Relaxed surfaces of CsBi8Nb16Ta28 (P4/mmm)

Miller indices refer to the conventional cell with roughly a = 6.8 Å, c = 25.6 Å. A slab's termination, or an adsorbate's site, needn't be the most stable one. Unless it was free, the lattice is the bulk crystal's, which may come from another functional.

A (001) slab (16 Bi, 2 Cs, 32 Nb and 56 Ta atoms), relaxed in r2SCAN:
106
Lattice="6.7721 0 0 0 13.5443 0 0 0 42.3306" pbc="T T F"
Cs 0 0 8.488
Bi 1.705 1.715 11.422
Bi 5.067 1.715 11.422
Bi 1.693 5.09 11.391
Bi 5.079 5.09 11.391
Bi 1.693 8.454 11.391
Bi 5.079 8.454 11.391
Bi 1.705 11.829 11.422
Bi 5.067 11.829 11.422
Nb 0 0 13.279
Nb 3.386 0 13.284
Nb 0 3.392 13.284
Nb 3.386 3.392 13.283
Nb 0 6.772 13.286
Nb 3.386 6.772 13.286
Nb 0 10.152 13.284
Nb 3.386 10.152 13.283
Nb 1.693 1.693 14.74
Nb 5.08 1.693 14.74
Nb 1.693 5.08 14.739
Nb 5.08 5.08 14.739
Nb 1.693 8.464 14.739
Nb 5.08 8.464 14.739
Nb 1.693 11.851 14.74
Nb 5.08 11.851 14.74
Ta 0 0 16.327
Ta 3.386 0 16.33
Ta 0 3.388 16.33
Ta 3.386 3.389 16.331
Ta 0 6.772 16.333
Ta 3.386 6.772 16.332
Ta 0 10.156 16.33
Ta 3.386 10.156 16.331
Ta 1.693 1.694 17.97
Ta 5.079 1.694 17.97
Ta 1.693 5.08 17.974
Ta 5.079 5.08 17.974
Ta 1.693 8.465 17.974
Ta 5.079 8.465 17.974
Ta 1.693 11.851 17.97
Ta 5.079 11.851 17.97
Ta 0 0 19.548
Ta 3.386 0 19.548
Ta 0 3.387 19.552
Ta 3.386 3.387 19.551
Ta 0 6.772 19.555
Ta 3.386 6.772 19.555
Ta 0 10.158 19.552
Ta 3.386 10.157 19.551
Ta 1.693 1.693 21.162
Ta 5.079 1.693 21.162
Ta 1.693 5.079 21.168
Ta 5.079 5.079 21.168
Ta 1.693 8.465 21.168
Ta 5.079 8.465 21.168
Ta 1.693 11.851 21.162
Ta 5.079 11.851 21.162
Ta 0 0 22.776
Ta 3.386 0 22.775
Ta 0 3.385 22.779
Ta 3.386 3.385 22.779
Ta 0 6.772 22.783
Ta 3.386 6.772 22.782
Ta 0 10.159 22.779
Ta 3.386 10.159 22.779
Ta 1.693 1.693 24.356
Ta 5.079 1.693 24.356
Ta 1.693 5.078 24.361
Ta 5.079 5.078 24.361
Ta 1.693 8.466 24.361
Ta 5.079 8.466 24.361
Ta 1.693 11.852 24.356
Ta 5.079 11.852 24.356
Ta 0 0 25.997
Ta 3.386 0 25.999
Ta 0 3.384 26
Ta 3.386 3.383 25.999
Ta 0 6.772 26.004
Ta 3.386 6.772 26.001
Ta 0 10.16 26
Ta 3.386 10.161 25.999
Nb 1.693 1.692 27.591
Nb 5.08 1.692 27.591
Nb 1.693 5.079 27.591
Nb 5.08 5.079 27.591
Nb 1.693 8.465 27.591
Nb 5.08 8.465 27.591
Nb 1.693 11.852 27.591
Nb 5.08 11.852 27.591
Nb 0 0 29.044
Nb 3.386 0 29.045
Nb 0 3.38 29.047
Nb 3.386 3.38 29.047
Nb 3.386 6.772 29.047
Nb 0 10.164 29.047
Nb 3.386 10.164 29.047
Nb 0 6.772 29.051
Bi 1.693 1.682 30.94
Bi 5.079 1.682 30.94
Bi 1.705 5.057 30.909
Bi 5.067 5.057 30.909
Bi 1.705 8.487 30.909
Bi 5.067 8.487 30.909
Bi 1.693 11.862 30.94
Bi 5.079 11.862 30.94
Cs 0 6.772 33.842

A (110) slab (24 Bi, 3 Cs, 48 Nb and 84 Ta atoms), relaxed in r2SCAN with the first 53 atoms held:
159
Lattice="9.5772 0 0 0 25.9506 0 0 0 28.3591" pbc="T T F"
Bi 0 3.233 12.994
Bi 4.789 3.233 12.979
Nb 2.394 5.093 12.986
Nb 7.183 5.093 12.986
Nb 0 6.553 12.986
Nb 4.789 6.553 12.987
Ta 2.394 8.143 12.986
Ta 7.183 8.143 12.986
Ta 0 9.783 12.986
Ta 4.789 9.783 12.986
Ta 2.394 11.362 12.986
Ta 7.183 11.362 12.986
Ta 0 12.975 12.986
Ta 4.789 12.975 12.986
Ta 2.394 14.588 12.986
Ta 7.183 14.588 12.986
Ta 0 16.168 12.986
Ta 4.789 16.168 12.986
Ta 2.394 17.808 12.986
Ta 7.183 17.808 12.986
Nb 0 19.398 12.986
Nb 4.789 19.398 12.987
Nb 2.394 20.857 12.986
Nb 7.183 20.857 12.986
Bi 0 22.717 12.994
Bi 4.789 22.717 12.979
Cs 4.789 0 15.381
Bi 2.387 3.233 15.381
Bi 7.191 3.233 15.381
Nb 0 5.09 15.381
Nb 4.789 5.094 15.381
Nb 2.395 6.553 15.381
Nb 7.183 6.553 15.381
Ta 0 8.143 15.381
Ta 4.789 8.143 15.381
Ta 2.394 9.783 15.381
Ta 7.183 9.783 15.381
Ta 0 11.362 15.381
Ta 4.789 11.362 15.381
Ta 2.394 12.975 15.381
Ta 7.183 12.975 15.381
Ta 0 14.589 15.381
Ta 4.789 14.589 15.381
Ta 2.394 16.168 15.381
Ta 7.183 16.168 15.381
Ta 0 17.807 15.381
Ta 4.789 17.808 15.381
Nb 2.395 19.398 15.381
Nb 7.183 19.398 15.381
Nb 0 20.861 15.381
Nb 4.789 20.856 15.381
Bi 2.387 22.717 15.381
Bi 7.191 22.717 15.381
Bi 4.789 4.174 7.128
Bi 4.789 21.777 7.128
Bi 0 4.135 7.164
Bi 0 21.816 7.164
Nb 2.398 5.354 8.159
Nb 7.18 5.354 8.159
Nb 0 6.867 8.208
Nb 4.789 6.881 8.212
Nb 0 19.084 8.208
Nb 4.789 19.07 8.212
Nb 2.398 20.597 8.159
Nb 7.18 20.597 8.159
Ta 2.39 8.319 8.383
Ta 7.187 8.319 8.383
Ta 0 9.927 8.368
Ta 4.789 9.929 8.368
Ta 2.393 11.397 8.36
Ta 7.184 11.397 8.36
Ta 0 12.975 8.388
Ta 4.789 12.975 8.389
Ta 2.393 14.554 8.36
Ta 7.184 14.554 8.36
Ta 0 16.024 8.368
Ta 4.789 16.022 8.368
Ta 2.39 17.632 8.383
Ta 7.187 17.632 8.383
Cs 0 0 9.004
Bi 2.398 3.396 10.354
Bi 7.179 3.396 10.354
Nb 0 5.09 10.418
Nb 4.789 5.085 10.412
Nb 0 20.861 10.418
Nb 4.789 20.866 10.412
Bi 2.398 22.554 10.354
Bi 7.179 22.554 10.354
Nb 2.393 6.599 10.579
Nb 7.184 6.599 10.579
Nb 2.393 19.351 10.579
Nb 7.184 19.351 10.579
Ta 0 8.205 10.657
Ta 4.789 8.205 10.659
Ta 2.394 9.826 10.683
Ta 7.183 9.826 10.683
Ta 0 11.386 10.682
Ta 4.789 11.386 10.682
Ta 2.394 12.975 10.658
Ta 7.183 12.975 10.658
Ta 0 14.565 10.682
Ta 4.789 14.565 10.682
Ta 2.394 16.124 10.683
Ta 7.183 16.124 10.683
Ta 0 17.746 10.657
Ta 4.789 17.746 10.659
Ta 2.394 8.199 17.712
Ta 7.183 8.199 17.712
Ta 0 9.822 17.685
Ta 4.789 9.823 17.685
Ta 2.394 11.384 17.686
Ta 7.183 11.384 17.686
Ta 0 12.975 17.71
Ta 4.789 12.975 17.71
Ta 2.394 14.567 17.686
Ta 7.183 14.567 17.686
Ta 0 16.128 17.685
Ta 4.789 16.128 17.685
Ta 2.394 17.751 17.712
Ta 7.183 17.751 17.712
Nb 0 6.593 17.787
Nb 4.789 6.593 17.786
Nb 0 19.357 17.787
Nb 4.789 19.358 17.786
Bi 0 3.386 18.005
Bi 4.789 3.386 18.011
Nb 2.395 5.081 17.953
Nb 7.182 5.081 17.953
Nb 2.395 20.869 17.953
Nb 7.182 20.869 17.953
Bi 0 22.565 18.005
Bi 4.789 22.565 18.011
Ta 0 8.31 19.981
Ta 4.789 8.309 19.981
Ta 2.395 9.921 19.997
Ta 7.182 9.921 19.997
Ta 0 11.393 20.004
Ta 4.789 11.394 20.005
Ta 2.394 12.975 19.975
Ta 7.183 12.975 19.975
Ta 0 14.557 20.004
Ta 4.789 14.556 20.005
Ta 2.395 16.03 19.997
Ta 7.182 16.03 19.997
Ta 0 17.641 19.981
Ta 4.789 17.642 19.981
Nb 0 5.345 20.206
Nb 4.789 5.336 20.202
Nb 2.396 6.858 20.158
Nb 7.181 6.858 20.158
Nb 2.396 19.093 20.158
Nb 7.181 19.093 20.158
Nb 0 20.606 20.206
Nb 4.789 20.615 20.202
Cs 0 0 20.55
Bi 2.392 4.13 21.214
Bi 7.185 4.13 21.214
Bi 2.392 21.821 21.214
Bi 7.185 21.821 21.214

A (001) slab (8 Bi, 1 Cs, 16 Nb and 28 Ta atoms), relaxed in r2SCAN with the first 36 atoms held:
53
Lattice="6.7721 0 0 0 6.7721 0 0 0 39.0975" pbc="T T F"
Ta 0 0 13.099
Ta 3.386 0 13.1
Ta 0 3.386 13.1
Ta 3.386 3.386 13.1
Ta 1.693 1.693 14.739
Ta 5.079 1.693 14.739
Ta 1.693 5.079 14.739
Ta 5.079 5.079 14.739
Ta 0 0 16.319
Ta 3.386 0 16.319
Ta 0 3.386 16.319
Ta 3.386 3.386 16.319
Ta 1.693 1.693 17.932
Ta 5.079 1.693 17.932
Ta 1.693 5.079 17.932
Ta 5.079 5.079 17.932
Ta 0 0 19.546
Ta 3.386 0 19.545
Ta 0 3.386 19.545
Ta 3.386 3.386 19.545
Ta 1.693 1.693 21.125
Ta 5.079 1.693 21.125
Ta 1.693 5.079 21.125
Ta 5.079 5.079 21.125
Ta 0 0 22.765
Ta 3.386 0 22.765
Ta 0 3.386 22.765
Ta 3.386 3.386 22.764
Nb 1.693 1.693 24.355
Nb 5.079 1.693 24.355
Nb 1.693 5.079 24.355
Nb 5.079 5.079 24.355
Nb 0 0 25.813
Nb 3.386 0 25.814
Nb 0 3.386 25.814
Nb 3.386 3.386 25.818
Bi 1.693 1.693 8.207
Bi 5.079 1.693 8.207
Bi 1.693 5.079 8.207
Bi 5.079 5.079 8.207
Nb 0 0 10.04
Nb 3.386 0 10.04
Nb 0 3.386 10.04
Nb 3.386 3.386 10.04
Nb 1.693 1.693 11.504
Nb 5.079 1.693 11.504
Nb 1.693 5.079 11.504
Nb 5.079 5.079 11.504
Bi 1.705 1.705 27.694
Bi 5.067 1.705 27.694
Bi 1.705 5.067 27.694
Bi 5.067 5.067 27.694
Cs 0 0 30.599

A (201) slab (32 Bi, 4 Cs, 64 Nb and 112 Ta atoms), relaxed in r2SCAN with the first 82 atoms held:
212
Lattice="6.7721 0 0 0 52.3411 0 0 0 30.4177" pbc="T T F"
Ta 0 13.59 12.777
Ta 3.386 13.59 12.777
Ta 0 39.76 12.777
Ta 3.386 39.76 12.777
Bi 1.698 2.11 12.992
Bi 5.074 2.11 12.992
Bi 1.698 28.282 12.981
Bi 5.074 28.282 12.981
Ta 0 16.782 13.193
Ta 3.386 16.782 13.193
Ta 0 42.952 13.193
Ta 3.386 42.952 13.193
Nb 1.693 5.402 13.416
Nb 5.079 5.402 13.416
Nb 1.693 31.573 13.416
Nb 5.079 31.573 13.416
Nb 0 19.805 13.588
Nb 3.386 19.806 13.588
Nb 0 45.976 13.588
Nb 3.386 45.98 13.588
Ta 1.693 8.605 13.834
Ta 5.079 8.605 13.834
Ta 1.693 34.776 13.833
Ta 5.079 34.776 13.833
Ta 1.693 11.771 14.247
Ta 5.079 11.771 14.247
Cs 0 24.856 14.247
Ta 1.693 37.941 14.247
Ta 5.079 37.941 14.247
Ta 1.693 14.937 14.66
Ta 5.079 14.937 14.66
Ta 1.693 41.107 14.66
Ta 5.079 41.107 14.66
Nb 0 3.736 14.906
Nb 3.386 3.732 14.905
Nb 0 29.908 14.906
Nb 3.386 29.907 14.906
Nb 1.693 18.14 15.077
Nb 5.079 18.14 15.077
Nb 1.693 44.31 15.078
Nb 5.079 44.31 15.078
Ta 0 6.76 15.3
Ta 3.386 6.76 15.3
Ta 0 32.93 15.3
Ta 3.386 32.931 15.3
Bi 1.698 21.431 15.513
Bi 5.074 21.431 15.513
Bi 1.698 47.602 15.502
Bi 5.074 47.602 15.502
Ta 0 9.952 15.717
Ta 3.386 9.952 15.717
Ta 0 36.122 15.717
Ta 3.386 36.123 15.717
Ta 0 13.151 16.134
Ta 3.386 13.152 16.134
Ta 0 39.322 16.134
Ta 3.386 39.322 16.134
Bi 1.698 1.673 16.338
Bi 5.074 1.673 16.338
Bi 1.698 27.842 16.349
Bi 5.074 27.842 16.349
Ta 0 16.344 16.551
Ta 3.386 16.343 16.551
Ta 0 42.515 16.551
Ta 3.386 42.514 16.551
Nb 1.693 4.964 16.774
Nb 5.079 4.964 16.774
Nb 1.693 31.135 16.773
Nb 5.079 31.135 16.773
Nb 0 19.368 16.945
Nb 3.386 19.371 16.946
Nb 0 45.537 16.945
Nb 3.386 45.538 16.945
Ta 1.693 8.167 17.191
Ta 5.079 8.167 17.191
Ta 1.693 34.338 17.191
Ta 5.079 34.338 17.191
Ta 1.693 11.333 17.604
Ta 5.079 11.333 17.604
Ta 1.693 37.503 17.604
Ta 5.079 37.503 17.604
Cs 0 50.589 17.604
Nb 0 5.29 8.117
Nb 3.386 5.283 8.118
Nb 0 31.493 8.118
Nb 3.386 31.493 8.119
Ta 0 7.808 8.738
Ta 3.386 7.802 8.738
Ta 0 34.011 8.732
Ta 3.386 34.01 8.731
Bi 1.689 3.01 9.068
Bi 5.083 3.01 9.068
Bi 1.693 29.217 9.062
Bi 5.079 29.217 9.062
Ta 0 10.77 9.265
Ta 3.386 10.77 9.264
Ta 0 36.95 9.255
Ta 3.386 36.952 9.253
Ta 0 13.961 9.659
Ta 3.386 13.961 9.659
Ta 0 40.131 9.658
Ta 3.386 40.13 9.657
Ta 0 16.99 9.897
Ta 3.386 16.995 9.899
Ta 0 43.158 9.891
Ta 3.386 43.162 9.892
Nb 0 19.623 10.011
Nb 3.386 19.626 10.013
Nb 0 45.781 9.999
Nb 3.386 45.783 10
Nb 1.693 5.938 10.102
Nb 5.079 5.938 10.102
Nb 1.692 32.134 10.106
Nb 5.08 32.134 10.106
Ta 1.694 9.033 10.572
Ta 5.078 9.033 10.572
Ta 1.694 35.216 10.576
Ta 5.078 35.216 10.576
Ta 1.693 12.192 10.914
Ta 5.079 12.192 10.914
Ta 1.693 38.364 10.915
Ta 5.079 38.364 10.915
Cs 0 51.527 10.905
Ta 1.693 15.332 11.342
Ta 5.079 15.332 11.342
Ta 1.693 41.504 11.341
Ta 5.079 41.504 11.341
Nb 3.386 4.048 11.418
Nb 0 4.056 11.422
Nb 0 30.226 11.414
Nb 3.386 30.224 11.413
Bi 1.691 21.518 11.6
Bi 5.081 21.518 11.6
Bi 1.695 47.685 11.586
Bi 5.077 47.685 11.586
Nb 1.693 18.429 11.698
Nb 5.08 18.429 11.698
Nb 1.693 44.598 11.695
Nb 5.079 44.598 11.695
Ta 0 7.181 12.016
Ta 3.386 7.182 12.017
Ta 0 33.359 12.022
Ta 3.386 33.36 12.023
Ta 0 10.397 12.375
Ta 3.386 10.397 12.376
Ta 0 36.572 12.379
Ta 3.386 36.573 12.38
Ta 1.691 14.519 17.995
Ta 5.081 14.519 17.995
Ta 1.69 40.683 17.994
Ta 5.082 40.683 17.994
Nb 0 3.126 18.408
Nb 3.386 3.125 18.409
Nb 0 29.291 18.42
Nb 3.386 29.277 18.423
Nb 1.694 17.741 18.475
Nb 5.078 17.741 18.475
Nb 1.694 43.903 18.474
Nb 5.078 43.903 18.474
Ta 0 6.342 18.602
Ta 3.386 6.342 18.604
Ta 0 32.512 18.601
Ta 3.386 32.518 18.601
Ta 0 9.538 19.024
Ta 3.386 9.536 19.025
Bi 1.684 20.844 19.025
Bi 5.088 20.844 19.025
Ta 0 35.705 19.022
Ta 3.386 35.703 19.025
Bi 1.678 47 19.049
Bi 5.094 47 19.049
Ta 0 12.713 19.42
Ta 3.386 12.71 19.422
Ta 0 38.875 19.42
Ta 3.386 38.872 19.424
Ta 0 15.889 19.848
Ta 3.386 15.872 19.826
Ta 0 42.049 19.843
Ta 3.386 42.026 19.817
Nb 1.69 4.58 19.906
Nb 5.082 4.58 19.906
Nb 1.709 30.756 19.905
Nb 5.064 30.756 19.905
Ta 1.691 7.811 20.261
Ta 5.081 7.811 20.261
Ta 1.687 33.977 20.267
Ta 5.085 33.977 20.267
Bi 1.694 1.732 20.516
Bi 5.078 1.732 20.516
Nb 0 18.941 20.605
Nb 3.386 19.004 20.621
Cs 0 24.22 20.635
Bi 1.692 27.945 20.581
Bi 5.08 27.945 20.581
Nb 0 45.081 20.614
Nb 3.386 45.161 20.63
Ta 1.694 10.936 20.692
Ta 5.078 10.936 20.692
Ta 1.694 37.092 20.693
Ta 5.078 37.092 20.693
Ta 1.685 14.026 21.084
Ta 5.087 14.026 21.084
Ta 1.68 40.183 21.084
Ta 5.092 40.183 21.084
Nb 1.775 17.135 21.616
Nb 4.997 17.135 21.616
Nb 1.797 43.27 21.616
Nb 4.975 43.27 21.616
Bi 1.663 19.67 23.049
Bi 5.109 19.67 23.049
Bi 1.652 45.782 23.073
Bi 5.121 45.782 23.073

A (111) slab (24 Bi, 3 Cs, 48 Nb and 84 Ta atoms), relaxed in r2SCAN with the first 77 atoms held:
159
Lattice="9.5772 0 0 4.7886 26.3887 0 0 0 31.696" pbc="T T F"
Ta 4.789 12.608 12.613
Ta 9.577 12.609 12.613
Bi 4.789 1.008 12.899
Bi 9.577 1.006 12.914
Ta 7.183 14.162 12.899
Ta 11.972 14.162 12.899
Nb 2.394 2.836 13.244
Nb 7.183 2.836 13.244
Ta 4.789 15.774 13.197
Ta 9.577 15.774 13.197
Nb 4.789 4.271 13.509
Nb 9.577 4.272 13.509
Nb 7.183 17.338 13.485
Nb 11.971 17.338 13.485
Ta 2.394 5.835 13.798
Ta 7.183 5.835 13.798
Nb 4.789 18.777 13.751
Nb 9.577 18.772 13.75
Ta 4.789 7.448 14.095
Ta 9.577 7.448 14.095
Bi 7.175 20.602 14.088
Bi 11.979 20.602 14.088
Ta 2.394 9.001 14.382
Ta 7.183 9.001 14.382
Ta 4.789 10.587 14.675
Ta 9.577 10.587 14.674
Cs 9.577 23.782 14.674
Ta 2.394 12.174 14.967
Ta 7.183 12.174 14.967
Bi 2.387 0.573 15.261
Bi 7.191 0.573 15.261
Ta 4.789 13.727 15.254
Ta 9.577 13.727 15.254
Nb 4.789 2.403 15.599
Nb 9.577 2.398 15.598
Ta 7.183 15.34 15.551
Ta 11.972 15.34 15.551
Nb 4.789 16.903 15.84
Nb 9.577 16.903 15.84
Nb 2.395 3.837 15.864
Nb 7.183 3.837 15.864
Nb 7.183 18.338 16.105
Nb 11.972 18.338 16.105
Ta 4.789 5.4 16.152
Ta 9.577 5.401 16.152
Ta 2.394 7.013 16.45
Ta 7.183 7.013 16.45
Bi 4.789 20.169 16.435
Bi 9.577 20.166 16.45
Ta 4.789 8.566 16.736
Ta 9.577 8.567 16.736
Ta 2.394 10.153 17.029
Ta 7.183 10.153 17.029
Ta 4.789 11.74 17.322
Ta 9.577 11.739 17.322
Bi 4.789 0.137 17.623
Bi 9.577 0.139 17.608
Ta 7.183 13.293 17.608
Ta 11.971 13.293 17.608
Ta 4.789 14.905 17.906
Ta 9.577 14.905 17.906
Nb 2.394 1.967 17.953
Nb 7.183 1.967 17.953
Nb 4.789 3.403 18.218
Nb 9.577 3.402 18.218
Nb 7.183 16.469 18.194
Nb 11.972 16.469 18.194
Ta 2.394 4.966 18.507
Ta 7.183 4.966 18.507
Nb 4.789 17.903 18.459
Nb 9.577 17.908 18.46
Ta 4.789 6.579 18.804
Ta 9.577 6.579 18.804
Bi 7.191 19.733 18.797
Bi 11.964 19.733 18.797
Ta 2.394 8.132 19.091
Ta 7.183 8.132 19.091
Bi 4.789 3.015 7.313
Bi 9.577 2.997 7.329
Nb 2.396 3.987 8.54
Nb 7.181 3.987 8.54
Nb 4.789 5.474 8.877
Nb 9.577 5.471 8.876
Ta 2.393 6.857 9.302
Ta 7.184 6.857 9.302
Ta 4.789 8.438 9.582
Ta 9.577 8.439 9.581
Ta 2.394 9.887 9.836
Ta 7.183 9.887 9.836
Cs 4.789 24.678 9.998
Ta 4.789 11.445 10.13
Ta 9.577 11.447 10.13
Bi 2.4 1.66 10.332
Bi 7.177 1.66 10.332
Ta 2.395 13.023 10.387
Ta 7.182 13.023 10.387
Nb 4.789 3.302 10.712
Nb 9.577 3.309 10.716
Ta 4.789 14.511 10.656
Ta 9.577 14.509 10.657
Bi 4.789 20.511 10.761
Bi 9.577 20.524 10.828
Ta 7.18 16.126 11
Ta 11.974 16.126 11
Nb 4.789 17.603 11.128
Nb 9.577 17.602 11.131
Nb 2.394 4.761 11.151
Nb 7.184 4.761 11.151
Ta 4.789 6.325 11.523
Ta 9.577 6.326 11.523
Nb 7.182 19.123 11.489
Nb 11.973 19.123 11.489
Ta 2.394 7.92 11.837
Ta 7.183 7.92 11.837
Ta 4.789 9.459 12.113
Ta 9.577 9.46 12.113
Ta 2.395 11.037 12.362
Ta 7.183 11.037 12.362
Ta 4.789 9.703 19.34
Ta 9.577 9.703 19.341
Ta 2.395 11.279 19.59
Ta 7.182 11.279 19.59
Ta 4.789 12.818 19.867
Ta 9.577 12.817 19.865
Cs 4.789 23.217 20.082
Nb 4.789 1.613 20.209
Nb 9.577 1.629 20.217
Ta 7.183 14.411 20.177
Ta 11.972 14.411 20.177
Nb 2.396 3.14 20.576
Nb 7.181 3.14 20.576
Nb 4.789 15.978 20.551
Nb 9.577 15.972 20.551
Ta 4.789 4.614 20.703
Ta 9.577 4.618 20.705
Bi 2.394 0.227 20.907
Bi 7.183 0.227 20.907
Ta 2.396 6.23 21.047
Ta 7.181 6.23 21.047
Nb 7.184 17.431 20.988
Nb 11.971 17.431 20.988
Ta 4.789 7.717 21.317
Ta 9.577 7.716 21.317
Bi 4.789 19.077 21.371
Bi 9.577 19.064 21.373
Ta 2.395 9.294 21.575
Ta 7.182 9.294 21.575
Ta 4.789 10.85 21.868
Ta 9.577 10.85 21.868
Ta 2.396 12.298 22.122
Ta 7.182 12.298 22.122
Ta 4.789 13.882 22.401
Ta 9.577 13.873 22.403
Nb 7.181 15.26 22.822
Nb 11.973 15.26 22.822
Nb 9.577 16.74 23.165
Nb 4.789 16.756 23.162
Bi 7.184 17.717 24.387
Bi 11.971 17.717 24.387

A (100) slab (16 Bi, 2 Cs, 32 Nb and 56 Ta atoms), relaxed in r2SCAN with the first 53 atoms held:
106
Lattice="6.7721 0 0 0 25.9506 0 0 0 28.2366" pbc="T T F"
Cs 0 0 11.576
Nb 0 5.094 11.576
Nb 3.386 5.093 11.576
Ta 0 8.143 11.576
Ta 3.386 8.143 11.576
Ta 0 11.362 11.576
Ta 3.386 11.362 11.576
Ta 0 14.589 11.576
Ta 3.386 14.588 11.576
Ta 0 17.808 11.576
Ta 3.386 17.808 11.576
Nb 0 20.856 11.576
Nb 3.386 20.857 11.576
Bi 1.698 3.233 13.274
Bi 5.074 3.233 13.274
Nb 1.693 6.553 13.269
Nb 5.079 6.553 13.269
Ta 1.693 9.783 13.269
Ta 5.079 9.783 13.269
Ta 1.693 12.975 13.269
Ta 5.079 12.975 13.269
Ta 1.693 16.168 13.269
Ta 5.079 16.168 13.269
Nb 1.693 19.398 13.269
Nb 5.079 19.398 13.269
Bi 1.698 22.717 13.274
Bi 5.074 22.717 13.274
Nb 0 5.093 14.962
Nb 3.386 5.09 14.962
Ta 0 8.143 14.962
Ta 3.386 8.143 14.962
Ta 0 11.362 14.962
Ta 3.386 11.362 14.962
Ta 0 14.588 14.962
Ta 3.386 14.589 14.962
Ta 0 17.808 14.962
Ta 3.386 17.807 14.962
Nb 0 20.857 14.962
Nb 3.386 20.861 14.962
Bi 1.698 3.233 16.65
Bi 5.074 3.233 16.65
Bi 1.698 22.717 16.65
Bi 5.074 22.717 16.65
Nb 1.693 6.553 16.655
Nb 5.079 6.553 16.655
Ta 1.693 9.783 16.655
Ta 5.079 9.783 16.655
Ta 1.693 12.975 16.655
Ta 5.079 12.975 16.655
Ta 1.693 16.168 16.655
Ta 5.079 16.168 16.655
Nb 1.693 19.398 16.655
Nb 5.079 19.398 16.655
Nb 0 5.731 8.055
Nb 3.386 5.726 8.058
Nb 0 20.219 8.055
Nb 3.386 20.225 8.058
Ta 0 8.357 8.283
Ta 3.386 8.353 8.284
Ta 0 17.594 8.283
Ta 3.386 17.597 8.284
Ta 0 11.385 8.425
Ta 3.386 11.385 8.425
Ta 0 14.565 8.425
Ta 3.386 14.566 8.425
Bi 1.691 3.648 9.395
Bi 5.082 3.648 9.395
Bi 1.691 22.303 9.395
Bi 5.082 22.303 9.395
Nb 1.693 6.701 9.881
Nb 5.079 6.701 9.881
Ta 1.693 9.817 9.929
Ta 5.079 9.817 9.929
Ta 1.693 12.975 9.909
Ta 5.079 12.975 9.909
Ta 1.693 16.133 9.929
Ta 5.079 16.133 9.929
Nb 1.693 19.249 9.881
Nb 5.079 19.249 9.881
Ta 0 8.154 18.293
Ta 3.386 8.152 18.294
Ta 0 11.375 18.295
Ta 3.386 11.375 18.295
Ta 0 14.575 18.295
Ta 3.386 14.575 18.295
Ta 0 17.797 18.293
Ta 3.386 17.798 18.294
Nb 0 4.938 18.52
Nb 3.386 4.938 18.523
Nb 0 21.012 18.52
Nb 3.386 21.013 18.523
Cs 0 0 19.373
Ta 1.694 9.823 19.748
Ta 5.078 9.823 19.748
Ta 1.694 16.127 19.748
Ta 5.078 16.127 19.748
Nb 1.691 6.572 19.812
Nb 5.081 6.572 19.812
Ta 1.694 12.975 19.77
Ta 5.078 12.975 19.77
Nb 1.691 19.379 19.812
Nb 5.081 19.379 19.812
Bi 1.694 3.837 20.803
Bi 5.078 3.837 20.803
Bi 1.694 22.114 20.803
Bi 5.078 22.114 20.803
